Relaxed surfaces of Ti4ZnSr (P-3m1)

Miller indices refer to the conventional cell with roughly a = 4.5 Å, c = 31.2 Å. A slab's termination, or an adsorbate's site, needn't be the most stable one. Unless it was free, the lattice is the bulk crystal's, which may come from another functional.

A (0001) slab (4 Sr, 16 Ti and 4 Zn atoms, net moment 1.2 μB), relaxed in r2SCAN+rVV10 with the first 18 atoms held:
24
Lattice="4.4761 0 0 -2.2381 3.8764 0 0 0 43.8819" pbc="T T F"
Ti 2.238 1.292 12.758
Ti 0 2.584 12.764
Ti 0 0 14.111
Ti 2.238 1.292 15.543
Ti 0 2.584 15.546
Ti 0 0 16.953
Ti 2.238 1.292 18.374
Ti 0 2.584 18.376
Ti 0 0 19.796
Ti 2.238 1.292 21.204
Ti 0 2.584 21.207
Ti 0 0 22.639
Ti 2.238 1.292 23.986
Ti 0 2.584 23.992
Ti 0 0 25.504
Zn 2.238 1.292 26.765
Zn 0 2.584 26.785
Sr 0 0 29.05
Sr 0 0 7.741
Zn 2.238 1.292 9.963
Zn 0 2.584 9.97
Ti 0 0 11.257
Sr 0 2.584 32.675
Sr 2.238 1.292 36.079

A (11-22) slab (20 Sr, 80 Ti and 20 Zn atoms, net moment 17.5 μB), relaxed in r2SCAN+rVV10:
120
Lattice="7.7528 0 0 0 32.4126 0 0 0 27.2148" pbc="T T F"
Ti 2.215 26.403 7.831
Sr 0.207 21.473 7.992
Zn 5.279 23.462 8.421
Zn 2.65 23.892 8.507
Ti 4.762 26.051 8.518
Ti 7.729 24.676 8.662
Ti 7.631 27.453 8.695
Ti 5.115 28.835 8.693
Ti 2.539 28.807 8.838
Ti 0.005 30.278 9.024
Ti 2.574 31.725 9.067
Ti 5.179 31.713 9.066
Ti 5.542 4.765 9.153
Sr 6.196 13.772 9.273
Ti 7.748 0.721 9.364
Ti 2.636 2.201 9.386
Ti 5.21 2.184 9.519
Ti 0.121 3.552 9.714
Sr 1.106 17.26 9.706
Ti 2.983 4.956 9.858
Sr 3.897 20.901 10.102
Ti 0.015 6.269 10.347
Zn 5.091 7.051 10.366
Zn 2.471 7.496 10.378
Sr 7.563 9.642 10.43
Zn 6.553 23.014 10.516
Ti 1.478 25.95 10.456
Zn 1.348 23.18 10.578
Ti 6.417 25.945 10.66
Ti 4.037 24.355 10.792
Ti 3.87 27.289 10.83
Ti 1.248 28.647 11.031
Ti 6.42 28.709 10.978
Ti 3.879 30.067 11.087
Sr 2.371 13.478 11.253
Ti 1.296 31.428 11.308
Ti 6.454 31.477 11.315
Ti 3.876 0.439 11.419
Ti 1.335 1.783 11.635
Ti 6.506 1.839 11.686
Ti 3.886 3.202 11.817
Ti 6.286 4.61 11.814
Sr 5.06 16.98 11.768
Ti 1.345 4.546 11.964
Sr 0.075 20.524 12.332
Ti 3.701 6.061 12.467
Zn 6.4 7.316 12.528
Zn 1.199 7.449 12.516
Sr 3.85 9.614 12.608
Zn 5.232 22.694 12.599
Zn 2.648 22.789 12.616
Ti 7.618 24.166 12.795
Ti 2.463 25.598 12.93
Ti 5.165 25.683 12.957
Ti 7.728 26.97 13.111
Sr 6.433 13.202 13.294
Ti 2.6 28.383 13.28
Ti 5.154 28.436 13.28
Ti 0.009 29.778 13.442
Ti 2.599 31.166 13.603
Ti 5.153 31.187 13.612
Ti 7.744 0.162 13.773
Ti 2.599 1.504 13.935
Ti 5.153 1.557 13.935
Sr 1.319 16.738 13.921
Ti 0.025 2.97 14.104
Ti 2.588 4.257 14.258
Ti 5.289 4.342 14.284
Ti 0.135 5.774 14.42
Zn 2.521 7.246 14.616
Zn 5.104 7.151 14.598
Sr 3.903 20.326 14.607
Zn 6.554 22.491 14.699
Zn 1.353 22.624 14.687
Ti 4.051 23.879 14.748
Sr 7.678 9.416 14.883
Ti 6.408 25.394 15.251
Sr 2.693 12.96 15.447
Ti 1.467 25.33 15.4
Ti 3.867 26.738 15.398
Ti 1.247 28.101 15.529
Ti 6.418 28.157 15.58
Ti 3.877 29.501 15.796
Ti 1.299 30.876 15.9
Ti 6.457 30.924 15.907
Sr 5.382 16.462 15.961
Ti 3.874 32.286 16.128
Ti 1.332 1.231 16.236
Ti 6.505 1.293 16.184
Ti 3.882 2.652 16.385
Ti 3.716 5.586 16.422
Ti 1.336 3.995 16.555
Zn 6.405 6.76 16.636
Zn 1.199 6.926 16.699
Ti 6.275 3.99 16.759
Sr 0.19 20.298 16.785
Zn 5.282 22.444 16.837
Zn 2.662 22.889 16.848
Ti 7.738 23.671 16.868
Sr 3.856 9.039 17.113
Ti 4.77 24.984 17.356
Sr 6.646 12.68 17.509
Ti 7.632 26.388 17.501
Ti 2.543 27.756 17.695
Ti 5.117 27.739 17.829
Sr 1.557 16.168 17.941
Ti 0.005 29.219 17.851
Ti 2.211 25.175 18.062
Ti 2.574 30.64 18.149
Ti 5.179 30.628 18.147
Ti 7.748 32.074 18.191
Ti 5.213 1.133 18.377
Ti 2.638 1.105 18.522
Ti 0.121 2.487 18.52
Ti 0.024 5.264 18.552
Ti 2.991 3.889 18.697
Zn 5.103 6.049 18.707
Zn 2.474 6.478 18.794
Sr 7.546 8.467 19.223
Ti 5.538 3.537 19.384

A (11-23) slab (20 Sr, 80 Ti and 20 Zn atoms, net moment 0.8 μB), relaxed in r2SCAN+rVV10 with the first 52 atoms held:
120
Lattice="7.7528 0 0 3.8764 32.7967 0 0 0 28.5333" pbc="T T F"
Sr 3.876 9.074 12.071
Sr 7.753 20.057 12.081
Ti 6.461 30.965 12.076
Ti 9.045 30.963 12.076
Ti 3.876 32.355 12.367
Zn 5.169 22.274 12.545
Zn 10.337 22.293 12.549
Ti 2.584 0.939 12.656
Ti 5.169 0.937 12.655
Sr 6.461 12.618 12.812
Ti 7.753 23.527 12.807
Ti 7.753 2.341 12.949
Ti 5.169 25.008 13.117
Ti 10.337 25.014 13.118
Ti 2.584 3.666 13.226
Ti 5.169 3.659 13.225
Ti 7.753 26.332 13.394
Ti 7.753 5.146 13.536
Sr 9.045 16.055 13.531
Ti 5.169 27.734 13.687
Ti 10.337 27.736 13.687
Zn 2.584 6.4 13.798
Zn 5.169 6.38 13.794
Ti 7.753 29.114 13.976
Sr 7.753 8.616 14.261
Sr 3.876 19.599 14.272
Ti 5.169 30.505 14.267
Ti 10.337 30.506 14.267
Ti 7.753 31.897 14.558
Zn 6.461 21.835 14.74
Zn 9.045 21.815 14.736
Ti 1.292 0.478 14.846
Ti 6.461 0.481 14.846
Sr 2.584 12.16 15.002
Ti 3.876 23.069 14.998
Ti 3.876 1.883 15.14
Ti 9.045 24.549 15.307
Ti 6.461 24.555 15.309
Ti 1.292 3.201 15.415
Ti 6.461 3.207 15.417
Ti 3.876 25.874 15.584
Ti 3.876 4.688 15.726
Sr 5.169 15.597 15.721
Ti 6.461 27.278 15.878
Ti 9.045 27.276 15.878
Zn 1.292 5.922 15.984
Zn 6.461 5.941 15.988
Ti 3.876 28.656 16.166
Sr 3.876 8.158 16.452
Sr 7.753 19.141 16.463
Ti 6.461 30.048 16.457
Ti 9.045 30.047 16.457
Sr 7.882 21.224 7.818
Zn 5.278 23.265 8.39
Zn 10.358 23.427 8.393
Ti 10.21 26.083 8.53
Ti 5.099 25.919 8.654
Ti 7.794 24.364 8.833
Ti 7.738 27.253 9.035
Ti 5.184 28.668 9.179
Ti 10.329 28.714 9.263
Sr 9.004 17.014 9.478
Ti 7.75 30.041 9.694
Sr 3.909 20.542 9.929
Ti 5.175 31.435 9.851
Ti 10.329 31.492 9.865
Ti 3.86 0.001 10.296
Ti 6.425 1.429 10.424
Ti 1.255 1.435 10.473
Zn 6.485 22.641 10.494
Zn 9.083 22.67 10.488
Ti 3.895 24.064 10.647
Ti 3.881 2.802 10.811
Ti 1.346 4.152 10.892
Sr 2.535 13.087 10.892
Ti 6.412 25.477 10.88
Ti 9.106 25.495 10.856
Ti 6.507 4.136 11.067
Ti 3.877 26.84 11.076
Ti 6.428 28.216 11.414
Ti 9.05 28.208 11.443
Sr 5.158 16.461 11.492
Ti 3.857 5.505 11.599
Zn 1.296 6.701 11.654
Zn 6.444 6.755 11.671
Ti 3.877 29.603 11.684
Ti 3.876 31.409 16.849
Zn 2.58 21.514 16.88
Zn 5.185 21.46 16.862
Ti 7.772 22.71 16.934
Sr 6.471 11.754 17.042
Ti 2.579 0.007 17.09
Ti 5.201 -0.001 17.119
Ti 7.753 1.375 17.457
Ti 5.123 24.079 17.466
Sr 9.094 15.127 17.641
Ti 10.283 24.063 17.641
Ti 2.524 2.72 17.678
Ti 5.218 2.738 17.653
Ti 7.748 25.413 17.722
Ti 7.734 4.151 17.886
Zn 2.546 5.545 18.045
Zn 5.144 5.573 18.039
Ti 5.204 26.786 18.109
Ti 10.374 26.78 18.06
Ti 7.769 28.214 18.237
Sr 7.72 7.673 18.605
Ti 5.177 29.519 18.668
Ti 10.331 29.576 18.682
Ti 7.755 30.971 18.839
Sr 2.625 11.201 19.055
Ti 5.176 32.298 19.27
Ti 10.322 32.344 19.354
Ti 3.891 0.962 19.499
Ti 3.835 3.851 19.701
Ti 6.53 2.296 19.88
Ti 1.419 2.132 20.004
Zn 1.272 4.788 20.14
Zn 6.351 4.95 20.144
Sr 3.747 6.991 20.715

A (11-21) slab (20 Sr, 80 Ti and 20 Zn atoms, net moment 17.4 μB), relaxed in r2SCAN+rVV10:
120
Lattice="7.7528 0 0 3.8764 32.18 0 0 0 26.3189" pbc="T T F"
Ti 6.087 26.447 7.774
Sr 8.862 17.655 8.238
Sr 4.092 21.392 8.226
Ti 5.537 4.989 8.289
Ti 8.634 26.06 8.411
Ti 8.979 28.883 8.421
Zn 9.215 23.505 8.527
Ti 3.744 27.526 8.54
Zn 6.567 23.969 8.555
Ti 6.373 28.971 8.615
Ti 3.858 30.368 8.626
Ti 6.456 31.806 8.563
Ti 9.048 31.757 8.562
Ti 2.649 2.503 8.7
Ti 3.903 24.698 8.706
Ti 7.771 1.001 8.762
Ti 5.256 2.396 8.888
Ti 7.882 3.841 8.95
Ti 2.997 5.314 8.97
Zn 5.061 7.381 9.311
Zn 2.415 7.847 9.335
Sr 7.532 9.987 9.261
Ti 7.723 6.64 9.384
Sr 2.437 13.854 9.829
Sr 4.956 17.467 10.229
Sr 7.802 21.077 10.386
Ti 5.347 26.096 10.408
Zn 10.464 23.208 10.65
Ti 10.289 26.143 10.569
Ti 7.748 27.48 10.638
Zn 5.268 23.321 10.666
Ti 10.293 28.922 10.718
Ti 7.753 30.276 10.733
Ti 7.943 24.57 10.804
Ti 5.107 28.843 10.786
Ti 5.174 31.637 10.832
Ti 10.329 31.704 10.835
Ti 3.875 0.889 10.867
Ti 6.28 5.077 10.943
Ti 1.338 2.24 10.982
Ti 3.881 3.681 11.046
Ti 6.525 2.309 11.059
Ti 1.338 5.022 11.105
Sr 3.807 10.09 11.435
Ti 3.695 6.558 11.495
Zn 6.357 7.807 11.479
Zn 1.163 7.923 11.474
Sr 6.408 13.739 11.784
Sr 8.942 17.284 12.329
Sr 3.973 20.868 12.651
Zn 9.139 23.067 12.746
Zn 6.551 23.153 12.749
Ti 3.793 24.529 12.809
Ti 6.369 25.969 12.889
Ti 9.077 26.037 12.891
Ti 3.863 27.336 12.955
Ti 6.487 28.758 13.025
Ti 9.029 28.791 13.025
Ti 3.88 30.156 13.092
Ti 7.749 0.779 13.227
Ti 6.477 31.549 13.158
Ti 9.029 31.565 13.161
Ti 2.6 2.144 13.293
Ti 5.142 2.176 13.294
Ti 7.767 3.599 13.364
Ti 2.553 4.897 13.428
Ti 5.26 4.966 13.43
Ti 7.836 6.406 13.509
Zn 5.078 7.781 13.57
Zn 2.49 7.867 13.572
Sr 7.656 10.067 13.668
Sr 2.687 13.651 13.99
Sr 5.221 17.195 14.535
Zn 10.466 23.012 14.844
Zn 5.272 23.128 14.84
Ti 7.934 24.376 14.824
Sr 7.823 20.845 14.884
Ti 10.291 25.913 15.214
Ti 7.748 27.254 15.273
Ti 5.105 28.626 15.26
Ti 10.292 28.694 15.337
Ti 5.349 25.857 15.376
Ti 6.522 2.092 15.533
Ti 3.686 6.365 15.515
Ti 7.755 30.046 15.451
Ti 5.176 31.411 15.484
Ti 10.332 31.478 15.487
Ti 3.877 0.659 15.586
Ti 1.337 2.013 15.601
Ti 3.882 3.455 15.681
Ti 1.34 4.792 15.75
Zn 6.361 7.614 15.653
Zn 1.166 7.727 15.669
Ti 6.282 4.839 15.911
Sr 3.827 9.858 15.933
Sr 6.673 13.468 16.09
Sr 9.193 17.081 16.489
Ti 3.907 24.295 16.935
Zn 9.214 23.087 16.984
Zn 6.568 23.554 17.008
Sr 4.097 20.948 17.058
Ti 8.633 25.62 17.349
Ti 3.747 27.093 17.368
Ti 6.373 28.539 17.431
Ti 7.726 6.236 17.613
Ti 8.981 28.432 17.619
Ti 3.859 29.934 17.557
Ti 7.771 0.566 17.693
Ti 5.257 1.964 17.704
Ti 7.885 3.409 17.779
Zn 5.063 6.965 17.763
Zn 2.414 7.43 17.792
Ti 9.05 31.308 17.756
Ti 6.458 31.358 17.757
Ti 2.65 2.051 17.898
Ti 2.995 4.875 17.908
Ti 6.093 25.945 18.03
Sr 7.538 9.543 18.092
Sr 2.767 13.28 18.081
Ti 5.542 4.488 18.545

A (11-24) slab (20 Sr, 80 Ti and 20 Zn atoms, net moment 4.4 μB), relaxed in r2SCAN+rVV10 with the first 70 atoms held:
120
Lattice="7.7528 0 0 0 33.3269 0 0 0 29.7581" pbc="T T F"
Sr 0 19.437 12.012
Ti 1.292 27.593 11.963
Ti 6.461 27.596 11.963
Ti 2.584 3.006 12.076
Ti 5.169 3 12.075
Sr 6.461 11.966 12.252
Ti 3.876 28.952 12.341
Ti 0 4.463 12.483
Zn 2.584 21.638 12.625
Zn 5.169 21.619 12.62
Ti 1.292 30.32 12.723
Ti 6.461 30.322 12.723
Zn 2.584 5.697 12.827
Zn 5.169 5.677 12.821
Ti 0 22.852 12.964
Ti 3.876 31.69 13.105
Sr 1.292 15.349 13.195
Sr 0 7.878 13.435
Ti 2.584 24.315 13.372
Ti 5.169 24.309 13.37
Ti 1.292 33.046 13.483
Ti 6.461 33.049 13.484
Ti 0 25.612 13.734
Ti 3.876 1.102 13.869
Ti 2.584 26.995 14.119
Ti 5.169 26.992 14.118
Ti 1.292 2.399 14.23
Ti 6.461 2.405 14.232
Sr 3.876 18.836 14.167
Sr 2.584 11.365 14.407
Ti 0 28.351 14.497
Ti 3.876 3.861 14.638
Zn 1.292 21.017 14.776
Zn 6.461 21.037 14.781
Ti 2.584 29.721 14.879
Ti 5.169 29.719 14.879
Zn 1.292 5.076 14.977
Zn 6.461 5.095 14.982
Ti 3.876 22.251 15.12
Ti 0 31.089 15.261
Sr 5.169 14.748 15.351
Ti 1.292 23.708 15.526
Ti 6.461 23.714 15.528
Sr 3.876 7.277 15.591
Ti 2.584 32.448 15.64
Ti 5.169 32.445 15.639
Ti 3.876 25.011 15.889
Ti 0 0.5 16.024
Sr 0 18.235 16.323
Ti 1.292 26.391 16.274
Ti 6.461 26.393 16.275
Ti 2.584 1.804 16.388
Ti 5.169 1.798 16.386
Sr 6.461 10.764 16.563
Ti 3.876 27.749 16.653
Ti 0 3.26 16.794
Zn 2.584 20.436 16.937
Zn 5.169 20.416 16.931
Ti 1.292 29.118 17.035
Ti 6.461 29.119 17.035
Zn 2.584 4.494 17.138
Zn 5.169 4.475 17.133
Ti 0 21.65 17.276
Ti 3.876 30.488 17.417
Sr 1.292 14.147 17.507
Sr 0 6.675 17.747
Ti 2.584 23.113 17.683
Ti 5.169 23.107 17.682
Ti 1.292 31.844 17.795
Ti 6.461 31.847 17.796
Sr 0.108 21.079 7.776
Zn 5.253 22.9 8.549
Ti 2.21 25.857 8.538
Zn 2.605 23.248 8.639
Ti 7.727 24.047 9.009
Ti 4.802 25.468 9.061
Ti 7.649 26.799 9.502
Ti 5.183 28.203 9.742
Ti 2.603 28.187 9.819
Sr 3.898 20.109 9.924
Ti 7.737 29.524 10.291
Ti 2.567 30.934 10.536
Zn 6.507 22.141 10.59
Zn 1.328 22.182 10.574
Ti 5.149 30.927 10.573
Ti 3.973 23.438 10.938
Ti 1.439 24.975 11.033
Ti -0.001 32.256 11.025
Ti 6.404 24.952 11.171
Ti 2.58 0.32 11.35
Ti 5.18 0.325 11.312
Sr 5.146 15.958 11.274
Ti 3.875 26.275 11.526
Ti 7.75 1.718 11.764
Ti 0.01 24.391 17.996
Ti 3.872 33.18 18.286
Ti 2.573 25.784 18.445
Ti 5.175 25.774 18.403
Sr 2.63 10.269 18.546
Ti 1.348 1.193 18.588
Ti 6.403 1.177 18.592
Ti 0.005 27.175 18.731
Ti 3.862 2.596 18.913
Zn 1.265 4 19.16
Zn 6.422 3.965 19.166
Ti 2.609 28.504 19.187
Ti 5.188 28.462 19.21
Sr 5.264 13.572 19.369
Ti 0.015 29.904 19.452
Sr 3.85 6.062 19.864
Ti 5.16 31.158 19.917
Ti 2.553 31.239 20.002
Ti 0.017 32.616 20.281
Sr 6.543 9.559 20.543
Ti 7.716 2.164 20.701
Ti 2.666 0.615 20.781
Ti 5.303 0.4 20.868
Zn 5.15 3.048 21.207
Zn 2.474 3.243 21.213
Sr 7.62 5.228 21.925

A (11-23) slab (20 Sr, 80 Ti and 20 Zn atoms, net moment 1.9 μB), relaxed in r2SCAN+rVV10 with the first 44 atoms held:
120
Lattice="7.7528 0 0 3.8764 32.7967 0 0 0 26.353" pbc="T T F"
Ti 3.876 26.79 11.208
Sr 5.169 16.514 11.345
Ti 3.876 5.604 11.35
Ti 6.461 28.195 11.502
Ti 9.045 28.192 11.501
Zn 1.292 6.838 11.608
Zn 6.461 6.858 11.612
Ti 3.876 29.573 11.79
Sr 3.876 9.074 12.076
Sr 7.753 20.057 12.086
Ti 6.461 30.965 12.081
Ti 9.045 30.963 12.081
Ti 3.876 32.355 12.372
Zn 5.169 22.274 12.55
Zn 10.337 22.293 12.554
Ti 2.584 0.939 12.661
Ti 5.169 0.937 12.66
Sr 6.461 12.618 12.817
Ti 7.753 23.527 12.812
Ti 7.753 2.341 12.954
Ti 5.169 25.008 13.122
Ti 10.337 25.014 13.123
Ti 2.584 3.666 13.231
Ti 5.169 3.659 13.23
Ti 7.753 26.332 13.399
Ti 7.753 5.146 13.541
Sr 9.045 16.055 13.536
Ti 5.169 27.734 13.692
Ti 10.337 27.736 13.693
Zn 2.584 6.4 13.803
Zn 5.169 6.38 13.799
Ti 7.753 29.114 13.981
Sr 7.753 8.616 14.267
Sr 3.876 19.599 14.277
Ti 5.169 30.505 14.272
Ti 10.337 30.506 14.272
Ti 7.753 31.897 14.563
Zn 6.461 21.835 14.745
Zn 9.045 21.815 14.741
Ti 1.292 0.478 14.851
Ti 6.461 0.481 14.852
Sr 2.584 12.16 15.008
Ti 3.876 23.069 15.003
Ti 3.876 1.883 15.145
Sr 7.833 21.22 7.839
Ti 6.648 31.748 7.79
Ti 5.214 0.652 7.942
Ti 0.24 0.469 8.05
Ti 2.829 1.904 8.29
Zn 5.272 23.31 8.407
Zn 10.35 23.432 8.398
Ti 5.409 3.563 8.475
Ti 8.031 3.178 8.631
Ti 10.239 26.095 8.568
Ti 5.086 25.979 8.71
Ti 2.949 4.735 8.813
Sr 6.307 13.386 8.818
Ti 7.804 24.39 8.826
Ti 7.745 27.255 9.069
Ti 5.265 28.739 9.108
Zn 5.217 6.352 9.245
Ti 7.881 5.825 9.34
Sr 8.963 16.882 9.348
Ti 10.393 28.71 9.342
Zn 2.574 7.201 9.511
Ti 7.742 30.03 9.708
Ti 10.282 31.502 9.671
Sr 7.638 9.254 9.808
Sr 3.883 20.522 9.932
Ti 5.187 31.363 9.91
Ti 7.739 32.766 10.169
Ti 6.398 1.435 10.264
Ti 1.312 1.362 10.42
Zn 6.488 22.648 10.5
Zn 9.08 22.668 10.489
Ti 3.918 2.785 10.668
Ti 3.895 24.046 10.666
Sr 2.465 13.002 10.781
Ti 6.446 4.126 10.907
Ti 6.418 25.469 10.904
Ti 9.107 25.493 10.879
Ti 1.429 4.107 10.959
Ti 1.334 3.204 15.449
Ti 9.059 24.547 15.446
Ti 6.324 24.566 15.394
Ti 6.399 3.18 15.474
Sr 5.288 15.671 15.572
Ti 3.858 4.627 15.687
Ti 3.835 25.888 15.685
Zn 1.265 6.025 15.853
Zn 6.426 6.005 15.864
Ti 6.441 27.311 15.933
Ti 9.108 27.238 16.089
Ti 3.891 28.704 16.184
Sr 3.87 8.151 16.421
Ti 6.443 30.107 16.443
Sr 7.867 19.419 16.545
Ti 3.888 31.44 16.645
Ti 9.1 29.968 16.682
Zn 5.179 21.472 16.842
Sr 6.543 11.791 17.005
Ti 7.625 22.848 17.013
Ti 8.989 32.759 17.011
Zn 10.288 22.321 17.108
Ti 6.364 32.731 17.245
Ti 7.76 1.418 17.284
Ti 7.702 4.283 17.527
Sr 9.198 15.287 17.535
Ti 4.804 23.938 17.54
Ti 2.667 2.694 17.642
Ti 7.475 25.495 17.722
Ti 5.267 2.578 17.785
Zn 2.481 5.363 17.946
Ti 10.097 25.11 17.878
Zn 5.156 5.241 17.954
Ti 4.924 26.769 18.063
Ti 7.513 28.204 18.303
Ti 10.291 28.021 18.411
Sr 7.673 7.453 18.514
Ti 4.981 29.722 18.563

A (11-22) slab (20 Sr, 80 Ti and 20 Zn atoms, net moment 1 μB), relaxed in r2SCAN+rVV10 with the first 44 atoms held:
120
Lattice="7.7528 0 0 0 32.4126 0 0 0 26.4828" pbc="T T F"
Ti 0 24.733 11.149
Sr 3.876 10.263 11.391
Ti 2.584 26.237 11.358
Ti 5.169 26.231 11.357
Ti 0 27.571 11.544
Ti 2.584 28.992 11.742
Ti 5.169 28.99 11.742
Sr 6.461 13.849 11.891
Ti 0 30.387 11.937
Ti 2.584 31.795 12.133
Ti 5.169 31.794 12.133
Ti 0 0.79 12.329
Sr 1.292 17.327 12.376
Ti 2.584 2.187 12.524
Ti 5.169 2.184 12.524
Ti 0 3.605 12.722
Ti 2.584 4.945 12.909
Ti 5.169 4.939 12.908
Sr 3.876 20.913 12.876
Ti 0 6.443 13.118
Zn 1.292 23.156 13.188
Zn 6.461 23.175 13.191
Zn 2.584 7.712 13.295
Zn 5.169 7.692 13.292
Ti 3.876 24.424 13.365
Sr 0 9.954 13.607
Ti 1.292 25.922 13.574
Ti 6.461 25.928 13.575
Ti 3.876 27.262 13.761
Ti 1.292 28.681 13.959
Ti 6.461 28.683 13.959
Sr 2.584 13.54 14.107
Ti 3.876 30.078 14.153
Ti 1.292 31.485 14.35
Ti 6.461 31.486 14.35
Ti 3.876 0.481 14.546
Sr 5.169 17.018 14.592
Ti 1.292 1.875 14.74
Ti 6.461 1.878 14.741
Ti 3.876 3.296 14.939
Ti 1.292 4.63 15.125
Ti 6.461 4.636 15.125
Sr 0 20.604 15.092
Ti 3.876 6.134 15.334
Ti 2.834 32.285 7.801
Ti 5.229 1.634 7.85
Ti 0.241 1.365 7.965
Ti 2.825 2.876 8.085
Ti 5.376 4.58 8.137
Ti 0.227 4.117 8.347
Sr 1.205 17.881 8.34
Ti 2.952 5.706 8.458
Sr 3.904 21.713 8.514
Ti 0.054 6.839 8.93
Zn 5.139 7.391 8.871
Zn 1.358 23.934 8.947
Zn 6.432 23.962 8.935
Ti 6.411 26.637 9.002
Zn 2.49 8.179 9.064
Sr 7.609 10.262 9.183
Ti 1.253 26.634 9.174
Ti 3.901 25.027 9.297
Ti 1.396 29.393 9.296
Ti 3.885 27.88 9.364
Ti 6.527 29.331 9.519
Ti 6.386 32.154 9.687
Ti 3.878 30.697 9.838
Sr 2.513 14.02 9.897
Ti 1.301 32.036 9.935
Ti 3.858 1.048 10.109
Ti 6.397 2.503 10.117
Ti 1.313 2.447 10.252
Sr 5.05 17.633 10.304
Ti 3.912 3.869 10.415
Ti 1.405 5.204 10.595
Ti 6.414 5.234 10.553
Sr 0.006 21.223 10.651
Ti 3.773 6.685 11.022
Zn 6.395 7.958 11.123
Zn 2.597 23.405 11.095
Zn 5.178 23.384 11.09
Zn 1.223 7.991 11.201
Zn 2.653 22.876 15.282
Zn 1.279 7.462 15.387
Zn 6.451 7.483 15.393
Zn 5.234 22.909 15.36
Ti 0.103 24.182 15.46
Sr 3.871 9.644 15.832
Ti 5.215 25.633 15.93
Ti 2.472 25.664 15.888
Ti 7.717 26.998 16.068
Sr 6.58 13.234 16.179
Ti 2.563 28.421 16.23
Ti 5.233 28.364 16.366
Ti 0.018 29.82 16.374
Ti 2.575 31.244 16.548
Ti 7.751 0.17 16.645
Sr 1.363 16.848 16.586
Ti 5.244 31.126 16.796
Ti 5.102 1.536 16.964
Ti 7.744 2.987 17.119
Ti 2.48 1.474 17.187
Ti 7.728 5.84 17.186
Ti 2.623 4.233 17.309
Sr 4.02 20.605 17.3
Zn 1.386 22.688 17.419
Ti 5.218 4.23 17.48
Zn 2.519 6.934 17.535
Zn 5.197 6.905 17.548
Zn 6.49 23.476 17.611
Ti 3.822 24.028 17.553
Sr 7.725 9.154 17.969
Ti 0.925 25.161 18.025
Sr 2.672 12.987 18.142
Ti 3.65 26.75 18.135
Ti 6.253 26.287 18.345
Ti 1.052 27.991 18.398
Ti 3.636 29.503 18.518
Ti 6.4 29.233 18.633
Ti 1.043 30.994 18.682

A (11-21) slab (20 Sr, 80 Ti and 20 Zn atoms, net moment 13.7 μB), relaxed in r2SCAN+rVV10 with the first 48 atoms held:
120
Lattice="7.7528 0 0 3.8764 32.18 0 0 0 26.5633" pbc="T T F"
Sr 5.169 17.453 11.171
Sr 7.753 21.064 11.423
Zn 5.169 23.323 11.58
Zn 10.337 23.343 11.582
Ti 7.753 24.601 11.669
Ti 5.169 26.109 11.775
Ti 10.337 26.116 11.775
Ti 7.753 27.459 11.869
Ti 5.169 28.888 11.968
Ti 10.337 28.891 11.969
Ti 7.753 30.295 12.066
Ti 5.169 31.712 12.165
Ti 10.337 31.714 12.165
Ti 3.876 0.951 12.264
Ti 1.292 2.355 12.362
Ti 6.461 2.358 12.362
Ti 3.876 3.787 12.462
Ti 1.292 5.13 12.556
Ti 6.461 5.137 12.556
Ti 3.876 6.645 12.661
Zn 1.292 7.903 12.749
Zn 6.461 7.923 12.75
Sr 3.876 10.182 12.908
Sr 6.461 13.793 13.16
Sr 9.045 17.297 13.404
Sr 3.876 20.908 13.656
Zn 6.461 23.187 13.814
Zn 9.045 23.167 13.813
Ti 3.876 24.445 13.902
Ti 6.461 25.96 14.008
Ti 9.045 25.954 14.007
Ti 3.876 27.304 14.101
Ti 6.461 28.735 14.201
Ti 9.045 28.732 14.201
Ti 3.876 30.139 14.299
Ti 6.461 31.558 14.398
Ti 9.045 31.557 14.398
Ti 7.753 0.795 14.497
Ti 2.584 2.203 14.595
Ti 5.169 2.2 14.595
Ti 7.753 3.631 14.695
Ti 2.584 4.981 14.789
Ti 5.169 4.975 14.788
Ti 7.753 6.49 14.894
Zn 5.169 7.747 14.981
Zn 2.584 7.767 14.983
Sr 7.753 10.026 15.14
Sr 2.584 13.638 15.392
Ti 6.411 1.323 7.721
Ti 3.614 1.229 7.846
Ti 6.257 4.258 7.828
Ti 4.992 31.827 7.807
Ti 1.072 2.623 7.905
Ti 3.639 4.01 8.009
Ti 0.992 5.507 8.068
Zn 6.499 7.174 8.354
Ti 3.779 6.763 8.464
Zn 1.355 8.052 8.5
Sr 3.927 10.217 8.517
Sr 6.461 14.046 8.998
Sr 9.102 17.585 9.188
Sr 3.911 21.412 9.179
Zn 9.07 23.636 9.434
Zn 6.435 23.686 9.433
Ti 9.05 26.285 9.456
Ti 6.489 26.351 9.498
Ti 6.338 29.123 9.538
Ti 3.873 24.826 9.709
Ti 3.859 27.625 9.671
Ti 8.969 29.046 9.735
Ti 9.097 31.88 9.709
Ti 5.229 2.482 9.904
Ti 7.759 1.043 10.02
Ti 3.886 30.46 9.951
Ti 6.44 31.82 9.964
Ti 2.578 2.477 10.091
Ti 7.737 3.884 10.154
Ti 5.23 5.213 10.161
Ti 2.509 5.252 10.267
Ti 7.859 6.717 10.554
Zn 5.213 7.956 10.562
Zn 2.638 8.092 10.65
Sr 7.72 10.267 10.68
Sr 2.631 13.88 11.012
Sr 5.121 17.21 15.552
Sr 7.785 20.824 15.883
Zn 5.115 22.998 15.913
Zn 10.293 23.134 16.002
Ti 7.647 24.373 16.01
Ti 5.244 25.839 16.296
Ti 10.276 25.877 16.402
Ti 7.769 27.207 16.409
Ti 5.175 28.613 16.472
Ti 7.747 30.048 16.543
Ti 3.867 0.63 16.612
Ti 5.189 31.451 16.599
Ti 10.277 28.609 16.659
Ti 6.537 2.044 16.828
Ti 3.894 3.465 16.893
Ti 3.88 6.264 16.854
Ti 10.285 31.39 16.854
Ti 1.415 1.968 17.026
Ti 1.264 4.74 17.065
Ti 6.456 4.805 17.107
Zn 1.318 7.404 17.131
Zn 6.436 7.454 17.129
Sr 3.842 9.679 17.384
Sr 6.404 13.506 17.375
Sr 9.044 17.044 17.566
Sr 3.825 20.874 18.046
Zn 6.398 23.038 18.063
Ti 3.974 24.327 18.1
Zn 9.007 23.917 18.209
Ti 6.76 25.584 18.495
Ti 4.114 27.081 18.554
Ti 9.249 26.832 18.735
Ti 6.681 28.467 18.658
Ti 4.138 29.862 18.718
Ti 9.094 29.767 18.842
Ti 6.638 31.444 18.756
